Relaxed point defects in Sr2CN2F2 (Cmce)

Each is one defect in a periodic cell, named by the atoms that it adds and removes. Nearby atoms may have rearranged, and its site needn't be the most stable one. Unless it was free, the lattice is the bulk crystal's, which may come from another functional.

One F vacancy (C12F23N24Sr24, charge +1), relaxed in r2SCAN+rVV10:
83
Lattice="0 0 11.5502 -6.1706 -8.6695 5.7751 6.1706 -8.6695 5.7751" pbc="T T T"
N -0.007 -2.025 2.034
C -0.015 -2.903 2.904
N -0.019 -3.775 3.774
F 3.08 -4.358 4.323
N 0.003 -6.662 4.907
N -0.037 -0.895 4.927
C -6.053 -8.656 5.788
C 0.008 -5.795 5.786
Sr -1.681 -2.92 5.776
Sr 1.668 -2.907 5.798
N 0.014 -4.925 6.662
F 3.084 -10.074 7.22
F -3.089 -9.911 7.22
F 3.086 -7.217 7.212
F -3.084 -4.484 7.213
N -0.217 -7.787 7.77
N 0.005 -2.013 7.803
Sr -1.685 -11.536 8.648
Sr 1.667 -11.545 8.634
C -0.116 -8.656 8.645
Sr 4.477 -8.683 8.676
Sr 1.705 -5.789 8.681
C 0.019 -2.876 8.682
Sr -4.588 -8.762 8.781
Sr -1.564 -5.679 8.753
N -0.011 -9.521 9.516
N 0.032 -3.743 9.563
F -3.065 -7.244 9.958
F 3.065 -13.023 10.089
F -3.092 -10.156 10.131
F 3.08 -10.161 10.109
F 3.088 -7.268 10.108
F -3.067 -4.353 10.121
F 3.092 -4.357 10.107
N -0.036 -12.413 10.646
N 0.024 -6.643 10.686
N 0.005 -0.852 10.693
Sr -1.703 -14.454 11.529
Sr 1.558 -14.351 11.453
C -0.02 -11.546 11.527
Sr -1.677 -8.653 11.539
Sr 1.68 -8.679 11.55
C 6.16 -8.681 11.566
C 0.017 -5.774 11.565
Sr -1.67 -2.874 11.574
Sr 1.684 -2.868 11.557
N 0.225 -16.457 12.437
N -0.003 -10.683 12.406
N 0.007 -4.904 12.439
F -3.088 -12.996 12.991
F -3.085 -10.072 12.99
F 3.083 -10.138 12.993
F -3.091 -7.192 12.994
F 3.086 -7.204 12.99
N -0.013 -13.594 13.545
N -0.013 -7.802 13.555
C -0.01 -14.464 14.421
Sr -1.675 -11.576 14.41
Sr 1.684 -11.592 14.438
Sr -4.495 -8.658 14.447
C 0.01 -8.682 14.416
Sr 4.489 -8.678 14.431
Sr -1.678 -5.775 14.441
Sr 1.679 -5.779 14.43
N -0.007 -15.331 15.3
N 0.032 -9.565 15.281
F -3.083 -10.153 15.857
F 3.095 -10.156 15.873
F 3.079 -7.266 15.879
F -3.103 -7.239 16.02
N 0.015 -12.445 16.434
Sr -1.585 -8.759 17.207
Sr -1.681 -14.448 17.326
Sr 1.679 -14.448 17.311
C 0.013 -11.573 17.305
Sr 1.689 -8.69 17.308
N 0.016 -16.47 18.202
N 0.008 -10.696 18.175
F 3.085 -12.978 18.766
F -3.088 -12.938 18.768
N -0.004 -13.575 19.318
C -0.019 -14.444 20.192
N -0.029 -15.313 21.071

One F vacancy (C12F23N24Sr24, charge -1), relaxed in r2SCAN+rVV10:
83
Lattice="0 0 11.5502 -6.1706 -8.6695 5.7751 6.1706 -8.6695 5.7751" pbc="T T T"
N -0.018 -2.026 1.999
C -0.004 -2.891 2.877
N 0.009 -3.759 3.755
F -3.078 -4.363 4.327
F 3.077 -4.366 4.323
N 0.031 -6.647 4.892
N -0.035 -0.878 4.907
Sr -1.704 -8.65 5.802
C 0.019 -5.779 5.77
Sr -1.672 -2.892 5.773
Sr 1.675 -2.884 5.769
N 0.03 -4.902 6.639
F -3.087 -10.165 7.214
F 3.085 -10.096 7.22
F 3.084 -7.179 7.212
N 0.117 -7.81 7.797
N 0.001 -2.022 7.779
Sr -4.468 -8.645 8.634
Sr -1.722 -5.818 8.627
Sr -1.674 -11.562 8.661
Sr 1.673 -11.573 8.678
C 0.078 -8.678 8.669
Sr 4.495 -8.66 8.664
Sr 1.665 -5.777 8.656
C 0.013 -2.889 8.658
N 0.015 -9.549 9.545
N 0.021 -3.755 9.535
F -3.081 -10.15 10.11
F 3.086 -10.152 10.101
F 3.077 -7.252 10.113
F -3.093 -4.363 10.11
F 3.089 -4.366 10.105
F -3.098 -7.264 10.18
N -0.036 -12.422 10.67
N 0.01 -6.661 10.679
N -0.016 -0.878 10.663
C -0.019 -11.556 11.547
Sr 1.677 -8.678 11.544
C 0.004 -5.786 11.548
Sr -1.671 -2.899 11.536
Sr 1.667 -2.892 11.545
Sr 1.728 -14.487 11.582
Sr -1.669 -14.439 11.55
Sr -1.672 -8.673 11.554
C 6.148 -8.673 11.551
N -0.119 -16.478 12.411
N 0.008 -10.691 12.429
N -0.001 -4.912 12.419
F -3.089 -12.96 12.996
F 3.087 -12.89 12.992
F -3.085 -10.083 12.989
F 3.087 -10.066 12.995
F -3.09 -7.191 12.994
F 3.086 -7.193 12.99
N -0.027 -13.571 13.568
N 0.006 -7.796 13.561
C -0.018 -14.447 14.438
Sr 1.669 -11.557 14.441
Sr -1.676 -11.546 14.44
Sr -4.502 -8.678 14.429
C 0.02 -8.672 14.432
Sr 4.498 -8.676 14.435
Sr -1.675 -5.778 14.435
Sr 1.674 -5.782 14.437
N -0.032 -15.315 15.316
N 0.028 -9.545 15.302
F -3.071 -7.265 15.796
F -3.1 -10.151 15.875
F 3.093 -10.148 15.881
F 3.091 -7.256 15.873
N -0.015 -12.427 16.455
Sr -1.673 -14.453 17.322
Sr 1.67 -14.453 17.322
C 0.003 -11.56 17.333
Sr 1.672 -8.667 17.321
C 6.094 -8.677 17.313
N -0.004 -16.466 18.196
N 0.023 -10.695 18.211
F -3.09 -12.995 18.765
F 3.085 -12.97 18.765
N 0 -13.58 19.338
C -0.005 -14.455 20.21
N -0.012 -15.329 21.079

One F vacancy (C12F23N24Sr24, charge -2, atomic moments summing to 0.4 μB), relaxed in r2SCAN+rVV10:
83
Lattice="0 0 11.5502 -6.1706 -8.6695 5.7751 6.1706 -8.6695 5.7751" pbc="T T T"
N -0.028 -2.023 1.996
C -0.007 -2.889 2.872
N 0.01 -3.758 3.749
F 3.093 -4.365 4.317
N 0.098 -6.654 4.887
N -0.047 -0.885 4.906
Sr -1.708 -8.602 5.803
Sr 1.675 -8.643 5.767
C -0.012 -5.798 5.782
Sr -1.669 -2.932 5.765
Sr 1.675 -2.899 5.77
N 0.096 -4.905 6.636
F -3.081 -10.159 7.223
F 3.083 -10.091 7.215
F 3.084 -7.168 7.22
N 0.132 -7.817 7.804
N -0.005 -2.026 7.772
Sr -4.462 -8.632 8.636
Sr -1.756 -5.836 8.556
Sr 1.64 -5.759 8.645
Sr 1.661 -11.565 8.66
Sr -1.673 -11.549 8.66
C 0.086 -8.682 8.676
Sr 4.487 -8.654 8.663
C 0.009 -2.89 8.657
N 0.016 -3.746 9.541
N 0.016 -9.554 9.551
F 3.047 -12.996 10.064
F -3.068 -10.16 10.124
F 3.081 -10.15 10.103
F 3.06 -7.257 10.116
F 3.081 -4.363 10.111
F -3.089 -4.344 10.12
F -3.095 -7.295 10.203
N -0.04 -12.417 10.671
N 0.008 -6.664 10.684
N -0.011 -0.882 10.658
Sr 1.67 -8.679 11.547
C 6.138 -8.679 11.548
C 0.002 -5.787 11.549
Sr -1.67 -2.911 11.534
Sr 1.776 -14.506 11.626
Sr -1.64 -14.433 11.556
C -0.021 -11.556 11.551
Sr -1.662 -8.673 11.556
Sr 1.677 -2.875 11.55
N -0.153 -16.491 12.41
N 0.007 -10.691 12.434
N 0.002 -4.911 12.421
F -3.064 -12.94 12.996
F 3.075 -12.844 12.999
F -3.081 -10.082 12.995
F 3.08 -10.059 12.994
F -3.085 -7.185 12.995
F 3.087 -7.195 12.99
N -0.056 -13.572 13.578
N 0.008 -7.796 13.563
C -0.021 -14.461 14.435
Sr -1.67 -11.555 14.45
Sr 1.662 -11.572 14.447
Sr -4.511 -8.677 14.429
C 0.026 -8.673 14.433
Sr 4.506 -8.681 14.429
Sr 1.675 -5.787 14.448
Sr -1.675 -5.782 14.482
N -0.078 -15.322 15.322
N 0.033 -9.548 15.301
F -3.079 -7.3 15.77
F -3.101 -10.156 15.862
F 3.088 -10.147 15.878
F 3.125 -7.261 15.864
N -0.023 -12.424 16.46
Sr -1.676 -14.451 17.317
Sr 1.678 -14.453 17.3
C -0.002 -11.552 17.335
C 6.075 -8.683 17.31
N -0.004 -16.469 18.191
N 0.024 -10.686 18.21
F -3.083 -12.988 18.768
F 3.087 -12.974 18.766
N 0.002 -13.581 19.334
C 0 -14.456 20.207
N -0.005 -15.332 21.073

One N vacancy (C12F24N23Sr24, charge -3, atomic moments summing to 0.9 μB), loosely relaxed in r2SCAN+rVV10:
83
Lattice="0 0 11.5502 -6.1706 -8.6695 5.7751 6.1706 -8.6695 5.7751" pbc="T T T"
N 0.079 -2.023 2.079
C 0.033 -2.899 2.938
N -0.017 -3.788 3.799
F 3.086 -4.362 4.312
F -3.091 -4.371 4.389
N -0.018 -6.652 4.902
N -0.004 -0.916 4.956
Sr 1.754 -8.669 5.779
C 5.509 -8.619 5.812
C -0.013 -5.786 5.78
Sr -1.664 -2.856 5.791
Sr 1.681 -2.871 5.753
C -0.004 -0.023 5.806
N -0.006 -4.917 6.656
F -2.859 -7.242 7.139
F -3.049 -10.051 7.209
F 3.001 -7.148 7.225
F -3.011 -4.293 7.23
F 2.993 -4.309 7.187
F 2.945 -10.116 7.332
N 0.06 -7.794 7.8
N 0.021 -2.028 7.804
Sr -1.701 -11.548 8.638
Sr 4.546 -8.59 8.554
Sr -4.526 -8.489 8.624
Sr 1.654 -11.607 8.708
C 0.031 -8.658 8.677
Sr -1.681 -5.773 8.683
Sr 1.662 -5.767 8.676
C 0.002 -2.889 8.687
N 0 -9.524 9.557
N -0.013 -3.763 9.558
F 3.085 -10.157 10.13
F -3.066 -10.13 10.116
F -3 -7.272 10.122
F 2.997 -7.293 10.087
F 3.026 -4.355 10.116
F -3.038 -4.342 10.148
N -0.053 -12.393 10.619
N -0.004 -6.635 10.707
N 0.052 -0.732 10.813
C -0.021 -11.556 11.519
Sr 1.658 -2.769 11.541
Sr -1.621 -14.557 11.584
Sr -1.667 -8.688 11.58
Sr 1.705 -8.687 11.578
C -0.022 -5.753 11.569
Sr -1.649 -2.693 11.621
Sr 1.637 -14.515 11.726
N 0.012 -10.692 12.405
N -0.035 -4.877 12.436
F -3.074 -10.103 12.996
F 3.091 -10.084 13.046
F -3.095 -7.189 12.974
F 3.094 -7.175 12.976
N -0.044 -13.651 13.509
N -0.002 -7.791 13.562
C 0.42 -14.769 14.123
Sr -1.644 -11.723 14.383
Sr 1.632 -11.686 14.417
C 0.022 -8.675 14.426
Sr -1.721 -5.767 14.447
Sr 1.655 -5.73 14.384
Sr -4.506 -8.679 14.516
Sr 4.54 -8.627 14.626
N -0.029 -15.353 15.263
N 0.043 -9.555 15.285
F 2.932 -7.182 15.798
F -3.012 -10.184 15.85
F 3.025 -10.19 15.864
F -3.033 -7.282 15.868
N 0.007 -12.403 16.457
Sr -1.65 -14.494 17.187
Sr 1.635 -14.48 17.216
C 0.006 -11.538 17.333
Sr -1.613 -8.713 17.274
N 0 -16.484 18.225
N 0.002 -10.672 18.211
F -3.109 -12.942 18.741
F 3.079 -12.96 18.786
N -0.023 -13.55 19.279
C 0.037 -14.408 20.168
N 0.09 -15.261 21.054

One N vacancy (C12F24N23Sr24, charge +1), relaxed in r2SCAN+rVV10:
83
Lattice="0 0 11.5502 -6.1706 -8.6695 5.7751 6.1706 -8.6695 5.7751" pbc="T T T"
N 0 -2.015 2.024
C 0 -2.887 2.903
N -0.001 -3.757 3.773
F -3.057 -4.343 4.315
F 3.059 -4.343 4.315
N -0.002 -6.626 4.926
N -0.002 -0.903 4.929
C -0.001 -5.757 5.801
Sr -1.672 -2.886 5.804
Sr 1.672 -2.888 5.803
C 0 -0.004 5.773
N 0.001 -4.887 6.68
F -3.071 -10.102 7.222
F 3.069 -10.104 7.224
F -3.181 -7.216 7.208
F 3.174 -7.213 7.203
N 0 -7.806 7.772
N 0.001 -1.93 7.875
Sr -1.689 -5.792 8.65
Sr -1.664 -11.569 8.651
Sr 1.662 -11.57 8.654
Sr -4.452 -8.747 8.715
C -0.001 -8.676 8.65
Sr 4.449 -8.742 8.711
Sr 1.687 -5.795 8.652
C 0 -2.808 8.744
N -0.001 -9.545 9.526
N -0.002 -3.683 9.613
F -3.067 -10.172 10.131
F 3.068 -10.172 10.129
F -3.077 -7.275 10.096
F 3.076 -7.274 10.101
F -3.081 -4.37 10.101
F 3.081 -4.369 10.099
N -0.002 -12.427 10.649
N -0.003 -6.634 10.662
N 0.006 -0.6 10.948
Sr -1.717 -14.397 11.485
Sr 1.717 -14.398 11.482
C 0 -11.573 11.541
C -0.001 -5.774 11.547
Sr -1.66 -8.672 11.553
Sr 1.66 -8.676 11.551
Sr -1.701 -2.932 11.592
Sr 1.701 -2.932 11.592
C -0.012 -17.106 11.779
N 0.002 -10.722 12.434
N 0.002 -4.913 12.433
F -3.084 -12.979 12.99
F 3.082 -12.978 12.987
F -3.081 -10.074 12.998
F 3.081 -10.074 13.001
F -3.079 -7.185 12.975
F 3.077 -7.184 12.97
N 0.001 -13.702 13.443
N 0.002 -7.804 13.565
C 0 -14.576 14.314
Sr -1.688 -11.557 14.437
Sr 1.688 -11.558 14.44
C 0 -8.674 14.44
Sr -4.467 -8.622 14.398
Sr 4.468 -8.617 14.396
Sr -1.661 -5.775 14.424
Sr 1.662 -5.777 14.427
N -0.001 -15.45 15.188
N -0.001 -9.545 15.315
F -3.154 -10.139 15.882
F 3.157 -10.137 15.88
F -3.067 -7.242 15.863
F 3.068 -7.244 15.867
N -0.001 -12.475 16.399
Sr -1.677 -14.46 17.295
Sr 1.679 -14.462 17.294
C 0 -11.602 17.278
Sr -1.68 -8.674 17.319
Sr 1.679 -8.677 17.318
N 0.002 -16.443 18.168
N 0.002 -10.732 18.152
F -3.068 -12.999 18.765
F 3.066 -12.996 18.764
N 0.001 -13.589 19.318
C 0 -14.448 20.199
N 0 -15.316 21.082

One N vacancy (C12F24N23Sr24, charge -1, atomic moments summing to 0.9 μB), loosely relaxed in r2SCAN+rVV10:
83
Lattice="0 0 11.5502 -6.1706 -8.6695 5.7751 6.1706 -8.6695 5.7751" pbc="T T T"
N 0.084 -2.067 2.067
C 0.041 -2.93 2.944
N -0.003 -3.797 3.823
F -3.08 -4.363 4.342
F 3.099 -4.381 4.315
N -0.038 -6.649 4.919
N 0.034 -0.889 4.917
C -0.019 -5.783 5.797
Sr -1.658 -2.859 5.796
Sr 1.695 -2.915 5.794
C 5.601 -8.583 5.862
N -0.001 -4.916 6.676
F -3.047 -10.074 7.235
F -3.132 -7.201 7.222
F 3.01 -7.167 7.238
F 2.945 -10.123 7.279
N -0.037 -7.804 7.798
N 0.021 -2.008 7.805
Sr 4.503 -8.707 8.514
Sr -1.673 -11.578 8.651
Sr 1.661 -11.583 8.68
Sr -4.491 -8.724 8.675
C -0.015 -8.677 8.67
Sr -1.686 -5.767 8.676
Sr 1.663 -5.769 8.689
C 0.009 -2.871 8.687
N 0.006 -9.549 9.543
N 0.001 -3.746 9.558
F -3.064 -10.169 10.123
F 3.101 -10.158 10.108
F -3.074 -7.274 10.103
F 3.105 -7.267 10.074
F 3.091 -4.359 10.097
F -3.068 -4.342 10.111
N -0.001 -12.445 10.663
N 0.001 -6.642 10.683
N 0.07 -0.701 10.834
Sr -1.68 -14.606 11.495
Sr 1.67 -14.479 11.504
C 0.008 -11.58 11.54
Sr 1.667 -2.811 11.537
C -6.147 -8.671 11.551
Sr -1.661 -8.672 11.566
Sr 1.724 -8.664 11.553
C -0.005 -5.764 11.553
Sr -1.627 -2.717 11.598
N 0.021 -10.711 12.419
N -0.007 -4.892 12.424
F -3.071 -13.006 12.992
F 3.081 -12.979 12.978
F -3.068 -10.098 13.002
F 3.112 -10.064 13.032
F -3.077 -7.194 12.997
F 3.106 -7.176 12.985
N 0.015 -13.639 13.499
N 0.011 -7.796 13.554
C 0.024 -14.516 14.369
Sr -1.659 -11.59 14.416
Sr 1.693 -11.559 14.436
C 0.011 -8.668 14.428
Sr -1.674 -5.767 14.429
Sr 1.66 -5.748 14.389
Sr -4.503 -8.682 14.496
Sr 4.546 -8.632 14.597
N 0.029 -15.373 15.259
N 0.009 -9.542 15.297
F 2.94 -7.211 15.809
F -3.027 -10.157 15.867
F 3.053 -10.151 15.879
F -3.049 -7.25 15.876
N 0.008 -12.442 16.412
Sr -1.669 -14.466 17.3
Sr 1.708 -14.437 17.323
C -0.011 -11.569 17.288
Sr -1.664 -8.669 17.323
Sr 1.691 -8.669 17.32
N 0.019 -16.453 18.183
N -0.029 -10.701 18.162
F -3.083 -12.959 18.742
F 3.105 -12.956 18.775
N 0.002 -13.537 19.277
C 0.042 -14.41 20.15
N 0.078 -15.277 21.024

One N vacancy (C12F24N23Sr24, charge -2, atomic moments summing to 0.5 μB), loosely relaxed in r2SCAN+rVV10:
83
Lattice="0 0 11.5502 -6.1706 -8.6695 5.7751 6.1706 -8.6695 5.7751" pbc="T T T"
N 0.083 -2.013 2.065
C 0.047 -2.89 2.929
N 0.006 -3.776 3.789
F 3.112 -4.381 4.333
F -3.073 -4.36 4.376
N -0.036 -6.639 4.912
N 0.049 -0.928 4.96
C -0.013 -5.772 5.787
Sr 1.708 -2.906 5.778
Sr -1.652 -2.85 5.784
N 0.01 -4.901 6.662
F -3.077 -10.047 7.234
F -3.026 -7.193 7.211
F 2.97 -7.174 7.203
F -3.022 -4.29 7.227
F 3.069 -4.341 7.213
F 2.959 -10.115 7.292
N -0.015 -7.781 7.803
N 0.027 -2.012 7.82
Sr 4.565 -8.595 8.509
Sr -1.691 -11.564 8.654
Sr 1.672 -11.578 8.697
Sr -4.531 -8.586 8.701
C -0.004 -8.649 8.678
Sr -1.665 -5.762 8.684
Sr 1.664 -5.775 8.673
C 0.01 -2.878 8.697
N 0.006 -9.517 9.555
N -0.004 -3.753 9.568
F -3.064 -10.14 10.123
F 3.112 -10.139 10.113
F -3.019 -7.258 10.116
F 3.064 -7.276 10.058
F 3.06 -4.362 10.1
F -3.046 -4.347 10.133
N -0.002 -12.392 10.626
N 0.013 -6.633 10.701
N 0.016 -0.773 10.777
C 0.006 -11.549 11.524
Sr -1.602 -14.591 11.592
Sr 1.638 -14.433 11.636
C -6.141 -8.697 11.578
Sr -1.66 -8.676 11.577
Sr 1.72 -8.671 11.551
C -0.003 -5.756 11.569
Sr -1.669 -2.775 11.627
Sr 1.677 -2.83 11.556
N 0.018 -10.687 12.409
N -0.015 -4.883 12.44
F -3.056 -10.112 13.007
F 3.101 -10.073 13.025
F -3.085 -7.194 12.988
F 3.108 -7.168 12.957
N 0.03 -13.62 13.536
N 0.01 -7.788 13.566
C 0.03 -14.849 14.042
Sr -1.612 -11.678 14.408
Sr 1.646 -11.643 14.433
C 0.009 -8.666 14.436
Sr -1.702 -5.769 14.448
Sr 1.68 -5.739 14.396
Sr -4.483 -8.671 14.478
Sr 4.514 -8.606 14.528
N 0.027 -15.341 15.277
N 0.006 -9.54 15.303
F 2.949 -7.208 15.802
F -3.044 -10.167 15.873
F 3.054 -10.176 15.862
F -3.06 -7.257 15.893
N -0.004 -12.389 16.484
Sr -1.622 -14.483 17.209
C 5.406 -8.738 17.245
Sr 1.652 -14.456 17.255
Sr -1.663 -8.672 17.324
Sr 1.71 -8.681 17.309
C -0.016 -11.521 17.356
N 0.015 -16.479 18.212
N -0.027 -10.65 18.231
F -3.081 -12.954 18.74
F 3.086 -12.966 18.788
N -0.009 -13.56 19.302
C 0.051 -14.418 20.188
N 0.104 -15.277 21.072

One N vacancy (C12F24N23Sr24, charge -4, atomic moments summing to 0.5 μB), loosely relaxed in r2SCAN+rVV10:
83
Lattice="0 0 11.5502 -6.1706 -8.6695 5.7751 6.1706 -8.6695 5.7751" pbc="T T T"
N 0.083 -2.019 2.082
C 0.035 -2.895 2.941
N -0.016 -3.784 3.801
F 3.093 -4.364 4.306
F -3.087 -4.381 4.394
N -0.029 -6.65 4.894
N 0.012 -0.917 4.954
Sr 1.677 -2.877 5.749
Sr 1.774 -8.667 5.778
C 5.559 -8.607 5.82
C -0.031 -5.787 5.774
Sr -1.659 -2.842 5.796
C 0.01 -0.023 5.805
N -0.031 -4.919 6.651
F -2.841 -7.252 7.129
F -3.041 -10.048 7.208
F 2.975 -7.122 7.226
F -3.002 -4.27 7.224
F 2.964 -4.308 7.193
F 2.913 -10.123 7.364
N 0.059 -7.798 7.801
N 0.027 -2.044 7.792
Sr 4.592 -8.543 8.45
Sr -1.7 -11.553 8.638
Sr -4.524 -8.454 8.611
Sr 1.656 -11.615 8.718
C 0.027 -8.662 8.677
Sr -1.712 -5.761 8.686
Sr 1.631 -5.762 8.677
C -0.003 -2.897 8.682
N -0.023 -3.775 9.548
N -0.008 -9.527 9.557
F 3.074 -10.172 10.148
F -3.06 -10.14 10.118
F -2.989 -7.277 10.137
F 2.977 -7.301 10.068
F 3.014 -4.356 10.119
F -3.032 -4.316 10.171
N -0.049 -12.4 10.619
N -0.021 -6.633 10.709
N 0.089 -0.748 10.79
C -0.023 -11.563 11.519
Sr 1.639 -2.738 11.525
Sr -1.585 -14.631 11.605
Sr -1.669 -8.692 11.583
Sr 1.712 -8.693 11.577
C -0.03 -5.749 11.571
Sr -1.635 -2.621 11.617
Sr 1.64 -14.53 11.766
N 0.004 -10.695 12.401
N -0.032 -4.874 12.439
F -3.075 -10.107 13.001
F -3.091 -7.189 12.983
F 3.087 -7.168 12.957
F 3.084 -10.084 13.057
N -0.067 -13.634 13.532
N -0.005 -7.794 13.559
C 0.452 -14.722 14.17
Sr -1.639 -11.753 14.363
Sr 1.622 -11.714 14.412
C 0.029 -8.678 14.425
Sr -1.717 -5.763 14.447
Sr 1.658 -5.72 14.37
Sr -4.523 -8.698 14.539
Sr 4.549 -8.649 14.692
N -0.048 -15.327 15.284
N 0.06 -9.557 15.283
F -2.969 -10.197 15.843
F 2.992 -10.212 15.85
F 2.9 -7.172 15.773
F -3.027 -7.288 15.863
N -0.012 -12.406 16.457
Sr -1.642 -14.519 17.17
Sr 1.633 -14.483 17.201
C -0.007 -11.542 17.335
Sr -1.59 -8.712 17.273
N 0.014 -16.486 18.226
N -0.005 -10.678 18.214
F -3.107 -12.928 18.731
F 3.079 -12.962 18.794
N -0.021 -13.55 19.277
C 0.039 -14.41 20.163
N 0.091 -15.262 21.049

One Sr vacancy (C12F24N24Sr23, charge -2), relaxed in r2SCAN+rVV10:
83
Lattice="0 0 11.5502 -6.1706 -8.6695 5.7751 6.1706 -8.6695 5.7751" pbc="T T T"
N -0.102 -1.996 2.002
C -0.038 -2.858 2.881
N 0.029 -3.719 3.761
F -3.045 -4.328 4.35
N 0.153 -6.52 4.832
N 0.01 -0.869 4.898
C 0.081 -5.71 5.748
Sr 1.382 -8.668 5.775
Sr -1.64 -2.878 5.777
Sr 1.696 -2.877 5.774
N 0.017 -4.873 6.661
F 3.043 -10.052 7.203
F 3.068 -7.163 7.209
F -3.225 -10.216 7.323
F -3.287 -7.038 7.393
N -0.012 -2.011 7.791
N 0.153 -7.721 7.91
Sr -1.651 -11.492 8.591
Sr -4.474 -8.677 8.631
Sr 4.465 -8.648 8.616
Sr -1.657 -5.834 8.605
Sr 1.704 -11.566 8.674
C 0.079 -8.639 8.718
Sr 1.693 -5.741 8.664
C -0.01 -2.882 8.666
N -0.012 -3.752 9.539
N 0.013 -9.553 9.554
F -3.059 -13.012 10.082
F -3.06 -10.145 10.126
F 3.107 -10.13 10.109
F -3.072 -7.277 10.139
F 3.09 -7.256 10.114
F -3.057 -4.4 10.1
F 3.117 -4.399 10.122
N 0.01 -12.455 10.654
N 0.01 -6.633 10.703
N -0.058 -0.875 10.68
Sr -1.7 -14.464 11.54
Sr 1.697 -14.477 11.543
C 0.01 -11.58 11.523
C -6.158 -8.668 11.547
Sr -1.65 -8.666 11.545
Sr 1.675 -8.666 11.545
C 0.01 -5.758 11.572
Sr -1.699 -2.877 11.558
Sr 1.698 -2.864 11.552
N -0.054 -16.462 12.415
N 0.013 -10.706 12.392
N 0.014 -4.883 12.441
F -3.056 -12.936 12.995
F 3.117 -12.937 12.971
F -3.07 -10.06 12.953
F 3.087 -10.082 12.983
F -3.06 -7.197 12.972
F 3.107 -7.209 12.986
F -3.06 -4.326 13.012
N 0.014 -7.787 13.541
N -0.009 -13.585 13.556
C -0.009 -14.455 14.428
Sr 1.692 -11.599 14.433
C 0.079 -8.701 14.377
Sr 1.7 -5.77 14.419
Sr -1.659 -11.505 14.493
Sr -4.477 -8.663 14.463
Sr 4.469 -8.689 14.477
Sr -1.652 -5.842 14.5
N 0.152 -9.619 15.184
N -0.012 -15.326 15.303
F -3.286 -10.297 15.703
F -3.224 -7.123 15.771
F 3.066 -10.173 15.884
F 3.042 -7.287 15.891
N 0.016 -12.466 16.433
Sr -1.644 -14.46 17.317
Sr 1.701 -14.461 17.322
C 0.082 -11.628 17.346
C 6.115 -8.669 17.322
N 0.013 -16.468 18.195
N 0.154 -10.818 18.261
F -3.042 -13.011 18.749
N 0.031 -13.618 19.334
C -0.039 -14.479 20.213
N -0.107 -15.341 21.091

One C vacancy (C11F24N24Sr24, charge -4), relaxed in r2SCAN+rVV10:
83
Lattice="0 0 11.5502 -6.1706 -8.6695 5.7751 6.1706 -8.6695 5.7751" pbc="T T T"
N 0.002 -1.987 1.983
C 0 -2.858 2.856
N -0.003 -3.735 3.729
F -3.076 -4.362 4.342
F 3.074 -4.361 4.339
N -0.003 -6.71 4.821
N -0.003 -0.893 4.923
C 0.001 -5.835 5.695
C 0 0 5.775
Sr -1.61 -2.848 5.881
Sr 1.611 -2.848 5.88
N 0.004 -4.968 6.561
F -3.079 -10.059 7.227
F 3.079 -10.061 7.229
F -2.978 -7.164 7.207
F 2.972 -7.162 7.203
F -3.045 -4.297 7.219
F 3.045 -4.297 7.221
N 0 -7.77 7.789
N 0.001 -2.072 7.768
Sr -1.71 -11.56 8.666
Sr 1.708 -11.561 8.667
C 0 -8.633 8.666
Sr -4.552 -8.544 8.656
Sr 4.548 -8.54 8.654
Sr 1.601 -5.65 8.688
Sr -1.602 -5.65 8.686
C 0 -2.486 9.086
N -0.001 -9.502 9.542
N -0.004 -3.8 9.521
F -3.083 -10.145 10.139
F 3.084 -10.146 10.138
F -2.997 -7.237 10.09
F 2.996 -7.236 10.094
N 0.001 -1.479 10.083
N -0.004 -12.37 10.593
N -0.003 -6.667 10.718
Sr -1.613 -2.884 11.448
Sr 1.615 -2.884 11.447
C 0 -11.536 11.501
Sr -1.679 -8.669 11.551
Sr 1.679 -8.67 11.551
C 0 -5.805 11.599
Sr -1.618 -14.456 11.652
Sr 1.617 -14.457 11.65
N 0.003 -10.673 12.382
N 0.003 -4.971 12.507
N -0.002 -15.86 13.017
F -2.995 -10.104 13.007
F 2.998 -10.103 13.009
F -3.085 -7.194 12.962
F 3.085 -7.194 12.96
N 0.004 -13.537 13.58
N 0.001 -7.838 13.558
C -0.002 -14.853 14.013
Sr -1.602 -11.687 14.412
Sr 1.604 -11.686 14.413
Sr -4.549 -8.801 14.445
Sr 4.552 -8.797 14.444
C 0.001 -8.707 14.434
Sr -1.708 -5.779 14.432
Sr 1.709 -5.781 14.434
N -0.001 -15.266 15.33
N 0 -9.571 15.311
F -3.043 -13.044 15.879
F 3.043 -13.043 15.882
F -2.974 -10.18 15.897
F 2.979 -10.177 15.895
F -3.08 -7.279 15.869
F 3.08 -7.28 15.873
N -0.004 -12.373 16.538
Sr -1.609 -14.492 17.22
Sr 1.611 -14.493 17.22
Sr -1.68 -8.669 17.323
Sr 1.68 -8.671 17.323
C -0.001 -11.505 17.405
N 0.003 -16.446 18.176
N 0.003 -10.63 18.279
F -3.074 -12.979 18.759
F 3.075 -12.976 18.757
N 0.002 -13.604 19.37
C 0 -14.481 20.243
N -0.002 -15.352 21.117
